Relaxed crystal structures

Ag2HgSiPo4 (I-4), relaxed in r2SCAN+rVV10:
{"group": "I-4", "cell": {"a": 6.582, "c": 12.651}, "sites": [["Ag", "2a", 0, 0, 0], ["Ag", "2c", 0, 0.5, 0.25], ["Hg", "2b", 0, 0, 0.5], ["Si", "2d", 0, 0.5, 0.75], ["Po", "8g", 0.2707, 0.2402, 0.3681]]}

HgAu2SiTe4 (I-4), relaxed in r2SCAN+rVV10:
{"group": "I-4", "cell": {"a": 6.252, "c": 12.438}, "sites": [["Au", "2a", 0, 0, 0], ["Au", "2c", 0, 0.5, 0.25], ["Hg", "2b", 0, 0, 0.5], ["Si", "2d", 0, 0.5, 0.75], ["Te", "8g", 0.2705, 0.2456, 0.3671]]}

HgAu2SiTe4 (I-4), relaxed in r2SCAN+rVV10:
{"group": "I-4", "cell": {"a": 6.143, "c": 13.296}, "sites": [["Hg", "2a", 0, 0, 0], ["Si", "2b", 0, 0, 0.5], ["Au", "4f", 0, 0.5, 0.8552], ["Te", "8g", 0.2336, 0.3194, 0.122]]}

HgAu2SnSe4 (Pc), relaxed in r2SCAN+rVV10:
{"group": "Pn", "cell": {"a": 9.099, "b": 7.157, "c": 6.741, "beta": 92.46}, "sites": [["Au", "2a", 0.25, 0.2237, 0.003], ["Hg", "2a", 0.6427, 0.2495, -0.1663], ["Au", "2a", 0.0275, 0.9416, -0.2284], ["Sn", "2a", -0.0958, 0.2074, 0.3608], ["Se", "2a", 0.1554, 0.3444, 0.3053], ["Se", "2a", 0.659, 0.3523, 0.2451], ["Se", "2a", -0.1127, 0.8719, 0.2161], ["Se", "2a", -0.0829, 0.251, 0.7447]]}

HgAu2SnTe4 (Pc), relaxed in r2SCAN+rVV10:
{"group": "Pn", "cell": {"a": 9.145, "b": 7.975, "c": 7.202, "beta": 94.42}, "sites": [["Au", "2a", 0.25, 0.2226, 0.003], ["Hg", "2a", 0.6434, 0.2563, -0.1332], ["Au", "2a", 0.0034, 0.9071, -0.2195], ["Sn", "2a", -0.0886, 0.2021, 0.3771], ["Te", "2a", 0.1718, 0.3575, 0.3057], ["Te", "2a", 0.6532, 0.3669, 0.2543], ["Te", "2a", -0.1169, 0.8823, 0.2157], ["Te", "2a", -0.0687, 0.2218, 0.7683]]}
